Relaxed surfaces of CrTaO4 (I41md)

Miller indices refer to the conventional cell with roughly a = 6.6 Å, c = 6.0 Å. A slab's termination, or an adsorbate's site, needn't be the most stable one. Unless it was free, the lattice is the bulk crystal's, which may come from another functional.

A (100) slab with H added as an adsorbate (6 Cr, 1 H, 24 O and 6 Ta atoms, net moment 19 μB), relaxed in r2SCAN with the first 22 atoms held:
37
Lattice="6.02 0 0 0 6.5815 0 0 0 24.096" pbc="T T F"
O 3.008 3.291 6.208
O 0.016 3.291 6.283
O 4.497 1.217 7.343
Ta 4.484 3.291 7.291
O 4.497 5.364 7.343
O 1.549 1.254 7.389
O 1.549 5.328 7.389
Cr 0.016 0 7.541
Cr 1.522 3.291 7.479
Ta 2.978 0 7.692
O 0.034 3.291 8.84
O 3.09 3.291 8.809
O 3.001 0 9.549
O 6.002 0 9.451
Ta 1.339 0 10.798
Cr 4.504 0 10.798
O 1.517 1.949 10.798
O 4.537 1.949 10.798
Cr 3.011 3.291 10.798
Ta 5.919 3.291 10.798
O 1.517 4.633 10.798
O 4.537 4.632 10.798
O 3.005 -0.001 12.072
O 5.998 0 12.073
O 0.002 3.291 12.845
O 3.083 3.292 12.829
Ta 2.996 0.001 13.931
Cr 1.549 3.292 14.139
Ta 4.403 3.292 14.239
Cr 0.045 0.001 14.279
O 1.623 1.289 14.266
O 1.623 5.295 14.269
O 4.476 1.262 14.354
O 4.476 5.321 14.355
O 0.055 3.29 15.438
O 3.017 3.292 15.435
H 0.23 3.302 16.379

A (100) slab (6 Cr, 24 O and 6 Ta atoms, net moment 18 μB), relaxed in HSE06+D4 with the first 22 atoms held:
36
Lattice="6.02 0 0 0 6.5815 0 0 0 24.096" pbc="T T F"
O 3.008 3.291 6.208
O 0.016 3.291 6.283
O 4.497 1.217 7.343
Ta 4.484 3.291 7.291
O 4.497 5.364 7.343
O 1.549 1.254 7.389
O 1.549 5.328 7.389
Cr 0.016 0 7.541
Cr 1.522 3.291 7.479
Ta 2.978 0 7.692
O 0.034 3.291 8.84
O 3.09 3.291 8.809
O 3.001 0 9.549
O 6.002 0 9.451
Ta 1.339 0 10.798
Cr 4.504 0 10.798
O 1.517 1.949 10.798
O 4.537 1.949 10.798
Cr 3.011 3.291 10.798
Ta 5.919 3.291 10.798
O 1.517 4.633 10.798
O 4.537 4.632 10.798
O 2.998 0 12.035
O 6.002 0 12.126
O 0.031 3.291 12.742
O 3.087 3.291 12.774
Ta 2.976 0 13.885
Cr 0.012 0 14.031
Cr 1.523 3.291 14.087
O 1.546 1.243 14.175
O 4.496 1.214 14.22
O 1.546 5.338 14.175
O 4.496 5.367 14.22
Ta 4.484 3.291 14.277
O 0.012 3.291 15.277
O 3.011 3.291 15.351

A (100) slab with H added as an adsorbate (6 Cr, 1 H, 24 O and 6 Ta atoms, net moment 19 μB), relaxed in HSE06+D4 with the first 22 atoms held:
37
Lattice="6.02 0 0 0 6.5815 0 0 0 24.096" pbc="T T F"
O 3.008 3.291 6.208
O 0.016 3.291 6.283
O 4.497 1.217 7.343
Ta 4.484 3.291 7.291
O 4.497 5.364 7.343
O 1.549 1.254 7.389
O 1.549 5.328 7.389
Cr 0.016 0 7.541
Cr 1.522 3.291 7.479
Ta 2.978 0 7.692
O 0.034 3.291 8.84
O 3.09 3.291 8.809
O 3.001 0 9.549
O 6.002 0 9.451
Ta 1.339 0 10.798
Cr 4.504 0 10.798
O 1.517 1.949 10.798
O 4.537 1.949 10.798
Cr 3.011 3.291 10.798
Ta 5.919 3.291 10.798
O 1.517 4.633 10.798
O 4.537 4.632 10.798
O 5.996 0 12.044
O 3.002 0 12.057
O 0.002 3.291 12.83
O 3.079 3.292 12.814
Ta 2.992 0 13.913
Cr 1.551 3.291 14.112
O 1.631 1.287 14.247
Ta 4.395 3.291 14.215
O 1.631 5.295 14.249
Cr 0.041 0.001 14.279
O 4.463 1.266 14.33
O 4.463 5.317 14.33
O 0.054 3.29 15.4
O 3.017 3.292 15.404
H 0.228 3.305 16.338
